Relaxed surfaces of SmPtP (P-6m2)

Miller indices refer to the conventional cell with roughly a = 4.1 Å, c = 4.0 Å. A slab's termination, or an adsorbate's site, needn't be the most stable one. Unless it was free, the lattice is the bulk crystal's, which may come from another functional.

A (10-11) slab (3 P, 3 Pt and 3 Sm atoms), relaxed in RPBE with the first 3 atoms held:
9
Lattice="4.1847 0 0 2.0924 5.4324 0 0 0 21.7594" pbc="T T F"
Pt 2.092 3.716 10.43
Sm 2.092 0.597 10.88
P 4.185 2.91 11.33
Pt 2.092 0.532 7.945
Sm 4.185 2.79 8.37
P 2.092 5.11 8.387
Pt 4.185 1.33 13.178
Sm 2.092 3.662 13.475
P 2.092 0.408 13.856

A (10-11) slab (3 P, 3 Pt and 3 Sm atoms), relaxed in RPBE with the first 5 atoms held:
9
Lattice="4.1847 0 0 2.0924 5.4324 0 0 0 21.7594" pbc="T T F"
Pt 2.092 0.532 6.695
Sm 4.185 2.79 7.12
P 2.092 5.11 7.137
Pt 2.092 3.716 9.18
Sm 2.092 0.597 9.63
P 4.185 2.792 10.05
Pt 4.185 1.264 11.934
Sm 2.092 3.596 12.21
P 2.092 0.331 12.606

A (10-11) slab (3 P, 3 Pt and 3 Sm atoms), relaxed in RPBE with the first 5 atoms held:
9
Lattice="4.1847 0 0 2.0924 5.4324 0 0 0 21.7594" pbc="T T F"
P 2.092 0.408 6.653
Sm 2.092 3.662 7.034
Pt 4.185 1.33 7.331
P 4.185 2.91 9.18
Sm 2.092 0.597 9.63
Pt 2.092 3.808 10.09
Sm 4.185 2.838 12.126
P 2.092 5.163 12.142
Pt 2.092 0.587 12.567

A (10-11) slab with H added as an adsorbate (1 H, 6 P, 6 Pt and 6 Sm atoms), relaxed in RPBE with the first 10 atoms held:
19
Lattice="2.0924 5.4324 0 -6.2771 5.4324 0 0 0 21.7594" pbc="T T F"
P -4.185 5.84 6.653
P 0 5.84 6.653
Sm -2.092 3.662 7.034
Sm -4.185 9.094 7.034
Pt 0 1.33 7.331
Pt -2.092 6.763 7.331
P 0 2.91 9.18
P -2.092 8.343 9.18
Sm -4.185 6.029 9.63
Sm 0 6.029 9.63
Pt -2.085 3.787 10.061
Pt -4.189 9.233 10.065
P -4.112 10.685 12.01
P -2.166 5.107 12.098
Sm 0.013 2.848 12.175
Sm -2.138 8.4 12.192
Pt -0.025 5.98 12.501
Pt -4.132 6.206 12.746
H -4.289 7.672 13.595

A (10-11) slab with CH3 added as an adsorbate (1 C, 3 H, 6 P, 6 Pt and 6 Sm atoms), relaxed in RPBE with the first 10 atoms held:
22
Lattice="2.0924 5.4324 0 -6.2771 5.4324 0 0 0 21.7594" pbc="T T F"
P -4.185 5.84 6.653
P 0 5.84 6.653
Sm -2.092 3.662 7.034
Sm -4.185 9.094 7.034
Pt 0 1.33 7.331
Pt -2.092 6.763 7.331
P 0 2.91 9.18
P -2.092 8.343 9.18
Sm -4.185 6.029 9.63
Sm 0 6.029 9.63
Pt -2.08 3.779 10.059
Pt -4.184 9.216 10.079
P -2.197 5.2 12.015
P -4.105 10.694 11.992
Sm 0.031 2.826 12.187
Sm -2.109 8.385 12.162
Pt -0.03 5.964 12.506
Pt -4.105 6.243 12.874
C -4.991 7.482 14.443
H -4.841 8.582 14.444
H 0.203 1.843 14.595
H -4.508 7.128 15.365

A (10-11) slab with CH3 added as an adsorbate (1 C, 3 H, 6 P, 6 Pt and 6 Sm atoms), relaxed in RPBE with the first 10 atoms held:
22
Lattice="2.0924 5.4324 0 -6.2771 5.4324 0 0 0 21.7594" pbc="T T F"
P -4.185 5.84 6.653
P 0 5.84 6.653
Sm -2.092 3.662 7.034
Sm -4.185 9.094 7.034
Pt 0 1.33 7.331
Pt -2.092 6.763 7.331
P 0 2.91 9.18
P -2.092 8.343 9.18
Sm -4.185 6.029 9.63
Sm 0 6.029 9.63
Pt -4.195 9.187 10.011
Pt -2.079 3.779 10.06
P -2.118 5.356 11.92
Sm 0.061 3.127 12.144
Sm -2.135 8.374 12.082
Pt -4.223 6.133 12.664
Pt -0.02 6.178 12.66
P -0.032 0.383 13.603
C -0.037 0.64 15.484
H -0.047 1.705 15.755
H -5.416 5.611 15.918
H 1.164 5.597 15.916

A (10-11) slab (6 P, 6 Pt and 6 Sm atoms), relaxed in RPBE with the first 10 atoms held:
18
Lattice="2.0924 5.4324 0 -6.2771 5.4324 0 0 0 21.7594" pbc="T T F"
P -4.185 5.84 6.653
P 0 5.84 6.653
Sm -2.092 3.662 7.034
Sm -4.185 9.094 7.034
Pt 0 1.33 7.331
Pt -2.092 6.763 7.331
P 0 2.91 9.18
P -2.092 8.343 9.18
Sm -4.185 6.029 9.63
Sm 0 6.029 9.63
Pt -2.093 3.808 10.094
Pt -4.185 9.24 10.095
Sm -0.003 2.842 12.134
P -2.095 5.161 12.143
Sm -2.095 8.274 12.134
P -4.188 10.594 12.143
Pt -4.187 6.024 12.566
Pt -0.002 6.026 12.566
